Relaxed crystal structures

LaGdO3 (P3m1), relaxed in r2SCAN:
{"group": "P3m1", "cell": {"a": 3.836, "c": 6.014}, "sites": [["Gd", "1b", "1/3", "2/3", 0.2293], ["La", "1c", "2/3", "1/3", 0.7365], ["O", "1b", "1/3", "2/3", 0.6059], ["O", "1c", "2/3", "1/3", 0.3108], ["O", "1a", 0, 0, -0.0287]]}

LaGdO3 (P-3m1), relaxed in r2SCAN:
{"group": "P-3m1", "cell": {"a": 3.833, "c": 12.035}, "sites": [["Gd", "2d", "1/3", "2/3", 0.8805], ["O", "2d", "1/3", "2/3", 0.0712], ["O", "2c", 0, 0, 0.2387], ["La", "2d", "1/3", "2/3", 0.3667], ["O", "2d", "1/3", "2/3", 0.5748]]}

LaGdO3 (P21/c), relaxed in r2SCAN:
{"group": "P2_1/c", "cell": {"a": 6.013, "b": 7.723, "c": 6.603, "beta": 90.69}, "sites": [["Gd", "4e", 0.2522, 0.6199, 0.0785], ["La", "4e", 0.2421, 0.126, 0.0797], ["O", "4e", 0.6371, 0.6201, 0.083], ["O", "4e", 0.6567, 0.1323, 0.0852], ["O", "4e", -0.0071, 0.6181, 0.7691]]}

Gd2AsF3 (P-3m1), relaxed in r2SCAN:
{"group": "P-3m1", "cell": {"a": 4.035, "c": 6.679}, "sites": [["Gd", "2d", "1/3", "2/3", 0.2726], ["F", "2d", "1/3", "2/3", 0.6358], ["F", "1b", 0, 0, 0.5], ["As", "1a", 0, 0, 0]]}

Sr2Gd2O5 (R-3m), relaxed in r2SCAN:
{"group": "R-3m", "cell": {"a": 3.694, "c": 35.601}, "sites": [["Gd", "6c", 0, 0, 0.1245], ["Sr", "6c", 0, 0, 0.2919], ["O", "6c", 0, 0, 0.1909], ["O", "6c", 0, 0, 0.4155], ["O", "3a", 0, 0, 0]]}

Ba2Gd2O5 (R-3m), relaxed in r2SCAN:
{"group": "R-3m", "cell": {"a": 3.79, "c": 37.16}, "sites": [["Gd", "6c", 0, 0, 0.1274], ["Ba", "6c", 0, 0, 0.2891], ["O", "6c", 0, 0, 0.1898], ["O", "6c", 0, 0, 0.4211], ["O", "3a", 0, 0, 0]]}
